Relaxed structures from a DFT study of these cases:
- a single Mo adatom on bare ZrN(100)
- a 2-atom Mo cluster on bare ZrN(100)
- a 3-atom Mo cluster on bare ZrN(100)
- a 4-atom Mo cluster on bare ZrN(100)
- a 5-atom Mo cluster on bare ZrN(100)
- a 6-atom Mo cluster on bare ZrN(100)

They can include metastable forms and reference structures, such as a clean host or a free molecule. Learned potentials proposed many of the starting structures, and made any amorphous part.

A slab (MoN52Zr52, net moment 0.4 μB), relaxed in r2SCAN+rVV10 with the first 52 atoms held:
105
Lattice="11.6696 0 0 0 11.6696 0 0 0 25.4" pbc="T T F"
N 0 0 2
Zr 2.244 0.449 2
N 4.488 0.898 2
Zr 6.732 1.346 2
N 8.977 1.795 2
Zr 11.221 2.244 2
N 1.795 2.693 2
Zr 4.04 3.142 2
N 6.284 3.591 2
Zr 8.528 4.04 2
N 10.772 4.488 2
Zr 1.346 4.937 2
N 3.591 5.386 2
Zr 5.835 5.835 2
N 8.079 6.284 2
Zr 10.323 6.732 2
N 0.898 7.181 2
Zr 3.142 7.63 2
N 5.386 8.079 2
Zr 7.63 8.528 2
N 9.874 8.977 2
Zr 0.449 9.425 2
N 2.693 9.874 2
Zr 4.937 10.323 2
N 7.181 10.772 2
Zr 9.425 11.221 2
Zr 0 0 4.289
N 2.244 0.449 4.289
Zr 4.488 0.898 4.289
N 6.732 1.346 4.289
Zr 8.977 1.795 4.289
N 11.221 2.244 4.289
Zr 1.795 2.693 4.289
N 4.04 3.142 4.289
Zr 6.284 3.591 4.289
N 8.528 4.04 4.289
Zr 10.772 4.488 4.289
N 1.346 4.937 4.289
Zr 3.591 5.386 4.289
N 5.835 5.835 4.289
Zr 8.079 6.284 4.289
N 10.323 6.732 4.289
Zr 0.898 7.181 4.289
N 3.142 7.63 4.289
Zr 5.386 8.079 4.289
N 7.63 8.528 4.289
Zr 9.874 8.977 4.289
N 0.449 9.425 4.289
Zr 2.693 9.874 4.289
N 4.937 10.323 4.289
Zr 7.181 10.772 4.289
N 9.425 11.221 4.289
N 0.006 0.002 6.645
Zr 2.234 0.445 6.576
N 4.492 0.9 6.618
Zr 6.748 1.336 6.566
N 8.974 1.801 6.645
Zr 11.21 2.228 6.566
N 1.786 2.691 6.611
Zr 4.038 3.143 6.578
N 6.285 3.581 6.611
Zr 8.532 4.03 6.576
N 10.775 4.485 6.618
Zr 1.347 4.939 6.578
N 3.591 5.386 6.591
Zr 5.834 5.833 6.578
N 8.076 6.287 6.618
Zr 10.319 6.742 6.576
N 0.896 7.191 6.611
Zr 3.144 7.629 6.578
N 5.396 8.081 6.611
Zr 7.641 8.544 6.566
N 9.877 8.971 6.645
Zr 0.433 9.436 6.566
N 2.689 9.872 6.618
Zr 4.947 10.327 6.576
N 7.176 10.77 6.645
Zr 9.425 11.221 6.611
N 9.425 11.221 8.697
Zr 4.477 0.907 8.776
N 6.694 1.369 8.839
N 11.243 2.283 8.839
Zr 1.81 2.715 8.773
Zr 6.261 3.605 8.773
Zr 10.781 4.5 8.776
Zr 3.591 5.386 8.77
Zr 8.07 6.272 8.776
Zr 0.92 7.167 8.773
Zr 5.371 8.057 8.773
N 7.608 8.489 8.839
N 0.488 9.403 8.839
Zr 2.704 9.865 8.776
Zr 11.66 0 8.919
N 2.238 0.445 8.925
Zr 8.976 1.785 8.919
N 4.046 3.134 8.93
N 8.532 4.034 8.925
N 1.339 4.93 8.93
N 5.843 5.841 8.93
N 10.319 6.739 8.925
N 3.135 7.638 8.93
Zr 9.875 8.986 8.919
N 4.943 10.327 8.925
Zr 7.191 10.772 8.919
Mo 9.426 11.222 10.652

A slab (MoN52Zr52, net moment 0.4 μB), relaxed in r2SCAN+rVV10 with the first 52 atoms held:
105
Lattice="11.6696 0 0 0 11.6696 0 0 0 25.4" pbc="T T F"
N 0 0 2
Zr 2.244 0.449 2
N 4.488 0.898 2
Zr 6.732 1.346 2
N 8.977 1.795 2
Zr 11.221 2.244 2
N 1.795 2.693 2
Zr 4.04 3.142 2
N 6.284 3.591 2
Zr 8.528 4.04 2
N 10.772 4.488 2
Zr 1.346 4.937 2
N 3.591 5.386 2
Zr 5.835 5.835 2
N 8.079 6.284 2
Zr 10.323 6.732 2
N 0.898 7.181 2
Zr 3.142 7.63 2
N 5.386 8.079 2
Zr 7.63 8.528 2
N 9.874 8.977 2
Zr 0.449 9.425 2
N 2.693 9.874 2
Zr 4.937 10.323 2
N 7.181 10.772 2
Zr 9.425 11.221 2
Zr 0 0 4.289
N 2.244 0.449 4.289
Zr 4.488 0.898 4.289
N 6.732 1.346 4.289
Zr 8.977 1.795 4.289
N 11.221 2.244 4.289
Zr 1.795 2.693 4.289
N 4.04 3.142 4.289
Zr 6.284 3.591 4.289
N 8.528 4.04 4.289
Zr 10.772 4.488 4.289
N 1.346 4.937 4.289
Zr 3.591 5.386 4.289
N 5.835 5.835 4.289
Zr 8.079 6.284 4.289
N 10.323 6.732 4.289
Zr 0.898 7.181 4.289
N 3.142 7.63 4.289
Zr 5.386 8.079 4.289
N 7.63 8.528 4.289
Zr 9.874 8.977 4.289
N 0.449 9.425 4.289
Zr 2.693 9.874 4.289
N 4.937 10.323 4.289
Zr 7.181 10.772 4.289
N 9.425 11.221 4.289
N 11.668 0.009 6.611
Zr 2.246 0.448 6.577
N 4.498 0.899 6.61
Zr 6.743 1.362 6.566
N 8.979 1.79 6.645
Zr 11.205 2.255 6.566
N 1.791 2.69 6.617
Zr 4.049 3.146 6.576
N 6.278 3.589 6.645
Zr 8.528 4.039 6.612
N 10.778 4.49 6.645
Zr 1.337 4.933 6.576
N 3.595 5.389 6.617
Zr 5.851 5.824 6.566
N 8.077 6.29 6.645
Zr 10.313 6.717 6.566
N 0.888 7.18 6.61
Zr 3.14 7.631 6.577
N 5.387 8.069 6.61
Zr 7.634 8.518 6.576
N 9.877 8.973 6.617
Zr 0.45 9.427 6.577
N 2.693 9.874 6.592
Zr 4.936 10.321 6.578
N 7.178 10.776 6.617
Zr 9.421 11.23 6.576
N 8.528 4.04 8.7
Zr 4.475 0.877 8.773
N 6.709 1.308 8.838
N 11.259 2.221 8.838
Zr 1.806 2.684 8.776
Zr 3.58 5.395 8.776
N 5.796 5.858 8.838
N 10.347 6.771 8.838
Zr 0.911 7.202 8.773
Zr 5.366 8.092 8.773
Zr 9.883 8.988 8.776
Zr 2.693 9.874 8.771
Zr 7.173 10.761 8.776
Zr 0.02 11.656 8.773
N 2.237 0.456 8.93
Zr 8.977 1.802 8.917
N 4.047 3.146 8.926
Zr 6.29 3.59 8.917
Zr 10.765 4.489 8.917
N 1.339 4.933 8.927
Zr 8.078 6.277 8.917
N 3.149 7.623 8.93
N 7.634 8.52 8.927
N 0.442 9.418 8.93
N 4.944 10.33 8.93
N 9.421 11.228 8.927
Mo 8.528 4.039 10.655

A slab (MoN52Zr52), relaxed in RPBE with the first 52 atoms held:
105
Lattice="11.6696 0 0 0 11.6696 0 0 0 25.4" pbc="T T F"
N 0 0 2
Zr 2.244 0.449 2
N 4.488 0.898 2
Zr 6.732 1.346 2
N 8.977 1.795 2
Zr 11.221 2.244 2
N 1.795 2.693 2
Zr 4.04 3.142 2
N 6.284 3.591 2
Zr 8.528 4.04 2
N 10.772 4.488 2
Zr 1.346 4.937 2
N 3.591 5.386 2
Zr 5.835 5.835 2
N 8.079 6.284 2
Zr 10.323 6.732 2
N 0.898 7.181 2
Zr 3.142 7.63 2
N 5.386 8.079 2
Zr 7.63 8.528 2
N 9.874 8.977 2
Zr 0.449 9.425 2
N 2.693 9.874 2
Zr 4.937 10.323 2
N 7.181 10.772 2
Zr 9.425 11.221 2
Zr 0 0 4.289
N 2.244 0.449 4.289
Zr 4.488 0.898 4.289
N 6.732 1.346 4.289
Zr 8.977 1.795 4.289
N 11.221 2.244 4.289
Zr 1.795 2.693 4.289
N 4.04 3.142 4.289
Zr 6.284 3.591 4.289
N 8.528 4.04 4.289
Zr 10.772 4.488 4.289
N 1.346 4.937 4.289
Zr 3.591 5.386 4.289
N 5.835 5.835 4.289
Zr 8.079 6.284 4.289
N 10.323 6.732 4.289
Zr 0.898 7.181 4.289
N 3.142 7.63 4.289
Zr 5.386 8.079 4.289
N 7.63 8.528 4.289
Zr 9.874 8.977 4.289
N 0.449 9.425 4.289
Zr 2.693 9.874 4.289
N 4.937 10.323 4.289
Zr 7.181 10.772 4.289
N 9.425 11.221 4.289
Zr 2.234 0.446 6.615
N 4.491 0.899 6.645
Zr 6.746 1.337 6.607
Zr 11.211 2.23 6.607
N 1.788 2.692 6.639
Zr 4.038 3.143 6.617
N 6.285 3.583 6.639
Zr 8.531 4.03 6.615
N 10.774 4.486 6.645
Zr 1.348 4.938 6.617
N 3.591 5.386 6.623
Zr 5.834 5.834 6.617
N 8.078 6.286 6.645
Zr 10.32 6.742 6.615
N 0.896 7.189 6.639
Zr 3.143 7.629 6.617
N 5.394 8.08 6.639
Zr 7.639 8.542 6.607
Zr 0.435 9.435 6.607
N 2.69 9.873 6.645
Zr 4.947 10.326 6.615
N 0.005 0.002 6.673
N 8.975 1.8 6.673
N 9.876 8.972 6.673
N 7.176 10.77 6.673
Zr 9.425 11.221 6.656
Zr 4.477 0.908 8.829
Zr 1.81 2.716 8.828
Zr 6.261 3.605 8.828
Zr 10.782 4.5 8.829
Zr 3.591 5.386 8.829
Zr 8.069 6.272 8.829
Zr 0.92 7.167 8.828
Zr 5.372 8.056 8.828
Zr 2.705 9.864 8.829
N 9.425 11.221 8.766
N 6.694 1.37 8.92
N 11.244 2.283 8.92
N 7.607 8.489 8.92
N 0.488 9.402 8.92
Zr 11.665 0.001 8.974
N 2.239 0.444 9.006
Zr 8.975 1.791 8.974
N 4.045 3.136 9.009
N 8.532 4.035 9.006
N 1.341 4.931 9.009
N 5.841 5.841 9.009
N 10.319 6.737 9.007
N 3.136 7.636 9.009
Zr 9.876 8.98 8.974
N 4.942 10.328 9.007
Zr 7.185 10.771 8.974
Mo 9.426 11.221 10.723

A slab (MoN52Zr52), relaxed in PBEsol with the first 52 atoms held:
105
Lattice="11.6696 0 0 0 11.6696 0 0 0 25.4" pbc="T T F"
N 0 0 2
Zr 2.244 0.449 2
N 4.488 0.898 2
Zr 6.732 1.346 2
N 8.977 1.795 2
Zr 11.221 2.244 2
N 1.795 2.693 2
Zr 4.04 3.142 2
N 6.284 3.591 2
Zr 8.528 4.04 2
N 10.772 4.488 2
Zr 1.346 4.937 2
N 3.591 5.386 2
Zr 5.835 5.835 2
N 8.079 6.284 2
Zr 10.323 6.732 2
N 0.898 7.181 2
Zr 3.142 7.63 2
N 5.386 8.079 2
Zr 7.63 8.528 2
N 9.874 8.977 2
Zr 0.449 9.425 2
N 2.693 9.874 2
Zr 4.937 10.323 2
N 7.181 10.772 2
Zr 9.425 11.221 2
Zr 0 0 4.289
N 2.244 0.449 4.289
Zr 4.488 0.898 4.289
N 6.732 1.346 4.289
Zr 8.977 1.795 4.289
N 11.221 2.244 4.289
Zr 1.795 2.693 4.289
N 4.04 3.142 4.289
Zr 6.284 3.591 4.289
N 8.528 4.04 4.289
Zr 10.772 4.488 4.289
N 1.346 4.937 4.289
Zr 3.591 5.386 4.289
N 5.835 5.835 4.289
Zr 8.079 6.284 4.289
N 10.323 6.732 4.289
Zr 0.898 7.181 4.289
N 3.142 7.63 4.289
Zr 5.386 8.079 4.289
N 7.63 8.528 4.289
Zr 9.874 8.977 4.289
N 0.449 9.425 4.289
Zr 2.693 9.874 4.289
N 4.937 10.323 4.289
Zr 7.181 10.772 4.289
N 9.425 11.221 4.289
Zr 6.747 1.337 6.55
Zr 11.211 2.23 6.55
Zr 7.64 8.542 6.55
Zr 0.434 9.435 6.55
N 0.007 0.002 6.606
Zr 2.234 0.445 6.555
N 4.49 0.9 6.586
N 8.974 1.803 6.606
N 1.789 2.693 6.583
Zr 4.038 3.142 6.552
N 6.284 3.585 6.583
Zr 8.532 4.03 6.555
N 10.774 4.487 6.586
Zr 1.347 4.939 6.552
N 3.591 5.386 6.57
Zr 5.835 5.833 6.552
N 8.077 6.285 6.586
Zr 10.319 6.742 6.555
N 0.898 7.187 6.583
Zr 3.143 7.63 6.552
N 5.392 8.079 6.583
N 9.877 8.969 6.606
N 2.691 9.872 6.586
Zr 4.947 10.327 6.555
N 7.174 10.77 6.606
Zr 9.425 11.221 6.591
Zr 4.479 0.908 8.727
Zr 1.805 2.713 8.726
Zr 6.264 3.6 8.726
Zr 10.782 4.498 8.727
Zr 3.591 5.386 8.725
Zr 8.069 6.274 8.727
Zr 0.918 7.171 8.726
Zr 5.376 8.059 8.726
Zr 2.703 9.864 8.727
N 9.425 11.221 8.672
Zr 0.002 0.001 8.848
N 6.69 1.373 8.819
Zr 8.975 1.797 8.848
N 11.247 2.287 8.819
N 7.604 8.485 8.819
Zr 9.876 8.975 8.848
N 0.492 9.399 8.819
Zr 7.179 10.771 8.848
N 2.239 0.446 8.883
N 4.044 3.138 8.883
N 8.531 4.034 8.883
N 1.343 4.932 8.883
N 5.839 5.84 8.884
N 10.32 6.738 8.883
N 3.137 7.634 8.883
N 4.943 10.326 8.883
Mo 9.426 11.221 10.572

A slab (Mo2N52Zr52, net moment 0.8 μB), relaxed in r2SCAN+rVV10 with the first 52 atoms held:
106
Lattice="11.6696 0 0 0 11.6696 0 0 0 25.4" pbc="T T F"
N 0 0 2
Zr 2.244 0.449 2
N 4.488 0.898 2
Zr 6.732 1.346 2
N 8.977 1.795 2
Zr 11.221 2.244 2
N 1.795 2.693 2
Zr 4.04 3.142 2
N 6.284 3.591 2
Zr 8.528 4.04 2
N 10.772 4.488 2
Zr 1.346 4.937 2
N 3.591 5.386 2
Zr 5.835 5.835 2
N 8.079 6.284 2
Zr 10.323 6.732 2
N 0.898 7.181 2
Zr 3.142 7.63 2
N 5.386 8.079 2
Zr 7.63 8.528 2
N 9.874 8.977 2
Zr 0.449 9.425 2
N 2.693 9.874 2
Zr 4.937 10.323 2
N 7.181 10.772 2
Zr 9.425 11.221 2
Zr 0 0 4.289
N 2.244 0.449 4.289
Zr 4.488 0.898 4.289
N 6.732 1.346 4.289
Zr 8.977 1.795 4.289
N 11.221 2.244 4.289
Zr 1.795 2.693 4.289
N 4.04 3.142 4.289
Zr 6.284 3.591 4.289
N 8.528 4.04 4.289
Zr 10.772 4.488 4.289
N 1.346 4.937 4.289
Zr 3.591 5.386 4.289
N 5.835 5.835 4.289
Zr 8.079 6.284 4.289
N 10.323 6.732 4.289
Zr 0.898 7.181 4.289
N 3.142 7.63 4.289
Zr 5.386 8.079 4.289
N 7.63 8.528 4.289
Zr 9.874 8.977 4.289
N 0.449 9.425 4.289
Zr 2.693 9.874 4.289
N 4.937 10.323 4.289
Zr 7.181 10.772 4.289
N 9.425 11.221 4.289
N 0.005 0.003 6.613
Zr 2.261 0.44 6.584
Zr 6.728 1.341 6.559
N 8.981 1.805 6.608
Zr 11.232 2.253 6.57
N 1.799 2.683 6.602
Zr 4.036 3.119 6.573
N 6.284 3.591 6.613
Zr 8.531 4.062 6.573
N 10.768 4.498 6.602
Zr 1.335 4.928 6.57
N 3.586 5.377 6.608
Zr 5.84 5.84 6.559
Zr 10.306 6.741 6.584
N 0.892 7.179 6.613
Zr 3.139 7.636 6.558
N 5.381 8.076 6.608
Zr 7.621 8.534 6.626
N 9.871 8.983 6.65
Zr 0.449 9.426 6.582
Zr 4.946 10.316 6.626
N 7.185 10.774 6.608
Zr 9.428 11.215 6.558
N 4.499 0.887 6.65
N 8.068 6.295 6.651
N 2.696 9.867 6.65
Zr 0.008 0.011 8.777
Zr 9.007 1.844 8.766
Zr 1.792 2.683 8.776
Zr 6.284 3.591 8.774
Zr 10.775 4.498 8.776
Zr 3.561 5.338 8.766
Zr 0.89 7.171 8.778
N 7.607 8.545 8.809
N 4.96 10.305 8.809
N 2.255 0.444 8.906
Zr 4.494 0.913 8.854
N 6.773 1.397 8.858
N 11.235 2.253 8.919
N 4.041 3.123 8.929
N 8.526 4.058 8.929
N 1.332 4.929 8.92
N 5.794 5.785 8.857
Zr 8.074 6.268 8.857
N 10.313 6.737 8.905
N 3.104 7.568 8.856
Zr 5.306 7.969 8.865
Zr 9.899 8.99 8.854
N 0.449 9.425 8.941
Zr 2.668 9.862 8.855
Zr 7.261 10.882 8.865
N 9.464 11.283 8.857
Mo 7.179 8.829 10.842
Mo 5.387 10.016 10.841

A slab (Mo2N52Zr52, net moment 2.1 μB), relaxed in r2SCAN+rVV10 with the first 52 atoms held:
106
Lattice="11.6696 0 0 0 11.6696 0 0 0 25.4" pbc="T T F"
N 0 0 2
Zr 2.244 0.449 2
N 4.488 0.898 2
Zr 6.732 1.346 2
N 8.977 1.795 2
Zr 11.221 2.244 2
N 1.795 2.693 2
Zr 4.04 3.142 2
N 6.284 3.591 2
Zr 8.528 4.04 2
N 10.772 4.488 2
Zr 1.346 4.937 2
N 3.591 5.386 2
Zr 5.835 5.835 2
N 8.079 6.284 2
Zr 10.323 6.732 2
N 0.898 7.181 2
Zr 3.142 7.63 2
N 5.386 8.079 2
Zr 7.63 8.528 2
N 9.874 8.977 2
Zr 0.449 9.425 2
N 2.693 9.874 2
Zr 4.937 10.323 2
N 7.181 10.772 2
Zr 9.425 11.221 2
Zr 0 0 4.289
N 2.244 0.449 4.289
Zr 4.488 0.898 4.289
N 6.732 1.346 4.289
Zr 8.977 1.795 4.289
N 11.221 2.244 4.289
Zr 1.795 2.693 4.289
N 4.04 3.142 4.289
Zr 6.284 3.591 4.289
N 8.528 4.04 4.289
Zr 10.772 4.488 4.289
N 1.346 4.937 4.289
Zr 3.591 5.386 4.289
N 5.835 5.835 4.289
Zr 8.079 6.284 4.289
N 10.323 6.732 4.289
Zr 0.898 7.181 4.289
N 3.142 7.63 4.289
Zr 5.386 8.079 4.289
N 7.63 8.528 4.289
Zr 9.874 8.977 4.289
N 0.449 9.425 4.289
Zr 2.693 9.874 4.289
N 4.937 10.323 4.289
Zr 7.181 10.772 4.289
N 9.425 11.221 4.289
N 0.01 0.005 6.602
Zr 2.256 0.47 6.578
N 4.495 0.901 6.648
Zr 6.722 1.346 6.558
N 8.985 1.792 6.611
Zr 11.248 2.243 6.575
N 1.808 2.703 6.647
Zr 4.045 3.151 6.641
N 6.291 3.583 6.605
Zr 8.519 4.046 6.558
N 10.772 4.488 6.615
Zr 1.355 4.93 6.558
N 3.584 5.394 6.605
Zr 5.829 5.826 6.64
N 8.066 6.273 6.647
Zr 10.296 6.734 6.575
N 0.889 7.184 6.611
Zr 3.152 7.63 6.558
N 5.38 8.076 6.648
Zr 7.619 8.507 6.579
N 9.864 8.972 6.602
Zr 0.441 9.438 6.568
N 2.69 9.879 6.614
Zr 4.937 10.323 6.588
N 7.184 10.767 6.615
Zr 9.434 11.208 6.568
N 6.8 1.305 8.849
Zr 9.028 1.764 8.766
N 4.056 3.163 8.809
N 8.582 3.994 8.849
Zr 10.772 4.488 8.776
N 1.293 4.982 8.848
N 5.818 5.813 8.806
Zr 0.846 7.213 8.766
N 3.074 7.671 8.849
Zr 9.866 8.982 8.774
Zr 2.678 9.882 8.778
Zr 7.196 10.764 8.778
Zr 0.008 11.664 8.774
N 2.248 0.459 8.904
Zr 4.503 0.862 8.867
N 11.236 2.246 8.932
Zr 1.77 2.696 8.865
Zr 6.393 3.511 8.881
Zr 3.481 5.466 8.881
Zr 8.104 6.281 8.866
N 10.307 6.731 8.932
Zr 5.371 8.114 8.867
N 7.627 8.518 8.904
N 0.44 9.438 8.919
N 4.937 10.323 8.948
N 9.434 11.207 8.919
Mo 4.309 3.542 10.78
Mo 5.57 5.442 10.776

A slab (Mo2N52Zr52, net moment 0.7 μB), relaxed in RPBE with the first 52 atoms held:
106
Lattice="11.6696 0 0 0 11.6696 0 0 0 25.4" pbc="T T F"
N 0 0 2
Zr 2.244 0.449 2
N 4.488 0.898 2
Zr 6.732 1.346 2
N 8.977 1.795 2
Zr 11.221 2.244 2
N 1.795 2.693 2
Zr 4.04 3.142 2
N 6.284 3.591 2
Zr 8.528 4.04 2
N 10.772 4.488 2
Zr 1.346 4.937 2
N 3.591 5.386 2
Zr 5.835 5.835 2
N 8.079 6.284 2
Zr 10.323 6.732 2
N 0.898 7.181 2
Zr 3.142 7.63 2
N 5.386 8.079 2
Zr 7.63 8.528 2
N 9.874 8.977 2
Zr 0.449 9.425 2
N 2.693 9.874 2
Zr 4.937 10.323 2
N 7.181 10.772 2
Zr 9.425 11.221 2
Zr 0 0 4.289
N 2.244 0.449 4.289
Zr 4.488 0.898 4.289
N 6.732 1.346 4.289
Zr 8.977 1.795 4.289
N 11.221 2.244 4.289
Zr 1.795 2.693 4.289
N 4.04 3.142 4.289
Zr 6.284 3.591 4.289
N 8.528 4.04 4.289
Zr 10.772 4.488 4.289
N 1.346 4.937 4.289
Zr 3.591 5.386 4.289
N 5.835 5.835 4.289
Zr 8.079 6.284 4.289
N 10.323 6.732 4.289
Zr 0.898 7.181 4.289
N 3.142 7.63 4.289
Zr 5.386 8.079 4.289
N 7.63 8.528 4.289
Zr 9.874 8.977 4.289
N 0.449 9.425 4.289
Zr 2.693 9.874 4.289
N 4.937 10.323 4.289
Zr 7.181 10.772 4.289
N 9.425 11.221 4.289
N 0.004 0.002 6.639
Zr 2.26 0.44 6.626
Zr 6.729 1.342 6.6
N 8.981 1.804 6.634
Zr 11.231 2.251 6.607
N 1.799 2.685 6.63
Zr 4.037 3.122 6.612
N 6.284 3.591 6.639
Zr 8.531 4.06 6.612
N 10.769 4.496 6.63
Zr 1.336 4.93 6.607
N 3.586 5.377 6.634
Zr 5.839 5.839 6.6
Zr 10.307 6.742 6.626
N 0.893 7.179 6.639
Zr 3.139 7.634 6.599
N 5.383 8.078 6.646
Zr 0.449 9.425 6.623
N 7.185 10.774 6.646
Zr 9.428 11.217 6.599
N 4.499 0.886 6.675
N 8.069 6.295 6.675
Zr 7.621 8.534 6.678
N 9.87 8.984 6.675
N 2.698 9.867 6.674
Zr 4.946 10.317 6.678
Zr 0.009 0.013 8.832
Zr 9.007 1.844 8.819
Zr 1.791 2.683 8.831
Zr 6.284 3.591 8.827
Zr 10.776 4.498 8.831
Zr 3.56 5.337 8.819
Zr 0.888 7.169 8.832
Zr 4.487 0.921 8.903
N 6.773 1.396 8.941
N 5.795 5.785 8.941
Zr 8.08 6.261 8.903
N 3.104 7.57 8.94
Zr 5.306 7.968 8.928
N 7.607 8.545 8.9
Zr 9.908 8.987 8.903
Zr 2.66 9.864 8.903
N 4.961 10.306 8.901
Zr 7.261 10.883 8.928
N 9.464 11.281 8.939
N 2.252 0.446 8.993
N 11.234 2.253 8.996
N 4.039 3.127 9.01
N 8.528 4.055 9.01
N 1.333 4.928 8.996
N 10.315 6.735 8.993
N 0.449 9.425 9.025
Mo 7.191 8.825 10.942
Mo 5.378 10.025 10.943

A slab (Mo2N52Zr52, net moment 0.6 μB), relaxed in PBEsol with the first 52 atoms held:
106
Lattice="11.6696 0 0 0 11.6696 0 0 0 25.4" pbc="T T F"
N 0 0 2
Zr 2.244 0.449 2
N 4.488 0.898 2
Zr 6.732 1.346 2
N 8.977 1.795 2
Zr 11.221 2.244 2
N 1.795 2.693 2
Zr 4.04 3.142 2
N 6.284 3.591 2
Zr 8.528 4.04 2
N 10.772 4.488 2
Zr 1.346 4.937 2
N 3.591 5.386 2
Zr 5.835 5.835 2
N 8.079 6.284 2
Zr 10.323 6.732 2
N 0.898 7.181 2
Zr 3.142 7.63 2
N 5.386 8.079 2
Zr 7.63 8.528 2
N 9.874 8.977 2
Zr 0.449 9.425 2
N 2.693 9.874 2
Zr 4.937 10.323 2
N 7.181 10.772 2
Zr 9.425 11.221 2
Zr 0 0 4.289
N 2.244 0.449 4.289
Zr 4.488 0.898 4.289
N 6.732 1.346 4.289
Zr 8.977 1.795 4.289
N 11.221 2.244 4.289
Zr 1.795 2.693 4.289
N 4.04 3.142 4.289
Zr 6.284 3.591 4.289
N 8.528 4.04 4.289
Zr 10.772 4.488 4.289
N 1.346 4.937 4.289
Zr 3.591 5.386 4.289
N 5.835 5.835 4.289
Zr 8.079 6.284 4.289
N 10.323 6.732 4.289
Zr 0.898 7.181 4.289
N 3.142 7.63 4.289
Zr 5.386 8.079 4.289
N 7.63 8.528 4.289
Zr 9.874 8.977 4.289
N 0.449 9.425 4.289
Zr 2.693 9.874 4.289
N 4.937 10.323 4.289
Zr 7.181 10.772 4.289
N 9.425 11.221 4.289
Zr 6.727 1.341 6.541
Zr 11.232 2.251 6.544
Zr 4.038 3.12 6.55
Zr 8.529 4.061 6.55
Zr 1.335 4.93 6.544
Zr 5.84 5.841 6.541
Zr 3.139 7.636 6.539
Zr 9.428 11.215 6.539
N 0.006 0.003 6.582
Zr 2.262 0.44 6.56
N 4.498 0.888 6.61
N 8.982 1.806 6.579
N 1.799 2.686 6.575
N 6.284 3.591 6.581
N 10.768 4.496 6.575
N 3.585 5.376 6.579
N 8.069 6.293 6.611
Zr 10.305 6.741 6.56
N 0.892 7.179 6.583
N 5.38 8.075 6.58
Zr 7.62 8.535 6.608
N 9.872 8.983 6.611
Zr 0.449 9.425 6.559
N 2.695 9.867 6.61
Zr 4.948 10.316 6.608
N 7.187 10.776 6.58
Zr 0.008 0.011 8.729
Zr 9.006 1.843 8.719
Zr 1.793 2.681 8.727
Zr 6.284 3.591 8.726
Zr 10.775 4.5 8.727
Zr 3.562 5.338 8.719
Zr 0.89 7.17 8.729
Zr 4.488 0.921 8.788
N 6.775 1.399 8.833
N 5.792 5.781 8.833
Zr 8.079 6.26 8.79
N 3.1 7.566 8.83
Zr 5.3 7.958 8.809
N 7.602 8.548 8.791
Zr 9.909 8.986 8.79
Zr 2.659 9.865 8.787
N 4.965 10.303 8.796
Zr 7.268 10.893 8.809
N 9.467 11.286 8.83
N 2.253 0.446 8.875
N 11.235 2.255 8.872
N 4.037 3.126 8.884
N 8.53 4.055 8.884
N 1.333 4.926 8.872
N 10.315 6.736 8.874
N 0.449 9.425 8.896
Mo 7.195 8.824 10.76
Mo 5.384 10.019 10.763

A slab (Mo3N52Zr52, net moment 1.2 μB), relaxed in r2SCAN+rVV10 with the first 52 atoms held:
107
Lattice="11.6696 0 0 0 11.6696 0 0 0 25.4" pbc="T T F"
N 0 0 2
Zr 2.244 0.449 2
N 4.488 0.898 2
Zr 6.732 1.346 2
N 8.977 1.795 2
Zr 11.221 2.244 2
N 1.795 2.693 2
Zr 4.04 3.142 2
N 6.284 3.591 2
Zr 8.528 4.04 2
N 10.772 4.488 2
Zr 1.346 4.937 2
N 3.591 5.386 2
Zr 5.835 5.835 2
N 8.079 6.284 2
Zr 10.323 6.732 2
N 0.898 7.181 2
Zr 3.142 7.63 2
N 5.386 8.079 2
Zr 7.63 8.528 2
N 9.874 8.977 2
Zr 0.449 9.425 2
N 2.693 9.874 2
Zr 4.937 10.323 2
N 7.181 10.772 2
Zr 9.425 11.221 2
Zr 0 0 4.289
N 2.244 0.449 4.289
Zr 4.488 0.898 4.289
N 6.732 1.346 4.289
Zr 8.977 1.795 4.289
N 11.221 2.244 4.289
Zr 1.795 2.693 4.289
N 4.04 3.142 4.289
Zr 6.284 3.591 4.289
N 8.528 4.04 4.289
Zr 10.772 4.488 4.289
N 1.346 4.937 4.289
Zr 3.591 5.386 4.289
N 5.835 5.835 4.289
Zr 8.079 6.284 4.289
N 10.323 6.732 4.289
Zr 0.898 7.181 4.289
N 3.142 7.63 4.289
Zr 5.386 8.079 4.289
N 7.63 8.528 4.289
Zr 9.874 8.977 4.289
N 0.449 9.425 4.289
Zr 2.693 9.874 4.289
N 4.937 10.323 4.289
Zr 7.181 10.772 4.289
N 9.425 11.221 4.289
Zr 7.632 8.51 6.525
Zr 2.239 0.448 6.571
N 4.48 0.9 6.636
Zr 6.731 1.352 6.611
N 8.978 1.794 6.637
Zr 11.207 2.243 6.559
N 1.791 2.701 6.619
Zr 4.057 3.138 6.568
N 6.285 3.586 6.644
Zr 8.518 4.02 6.567
N 10.771 4.494 6.609
Zr 1.352 4.955 6.569
N 3.59 5.39 6.61
Zr 5.831 5.821 6.584
N 8.084 6.272 6.615
Zr 10.331 6.747 6.57
N 0.903 7.195 6.606
Zr 3.141 7.646 6.572
N 5.387 8.075 6.644
N 9.876 8.982 6.643
Zr 0.455 9.435 6.582
Zr 4.926 10.335 6.626
N 7.18 10.762 6.555
Zr 9.428 11.232 6.625
N 11.667 0.011 6.658
N 2.692 9.886 6.659
N 6.728 1.349 8.763
Zr 1.771 2.736 8.772
Zr 10.787 4.53 8.77
Zr 3.579 5.398 8.78
Zr 8.088 6.283 8.776
Zr 0.905 7.188 8.78
N 7.653 8.434 8.783
N 4.943 10.341 8.82
Zr 7.214 10.587 8.802
N 9.407 11.233 8.819
Zr 0.017 0.02 8.867
N 2.201 0.49 8.88
Zr 4.395 0.936 8.921
Zr 9.045 1.857 8.924
N 11.237 2.303 8.86
N 4.018 3.163 8.884
Zr 6.27 3.64 8.859
N 8.545 4.053 8.878
N 1.347 4.958 8.921
N 5.835 5.83 8.95
N 10.328 6.737 8.932
N 3.131 7.636 8.903
Zr 5.385 8.029 8.858
Zr 9.895 8.943 8.855
N 0.461 9.437 8.918
Zr 2.67 9.872 8.872
Mo 6.817 0.893 10.75
Mo 5.366 10.688 10.789
Mo 8.881 11.397 10.787
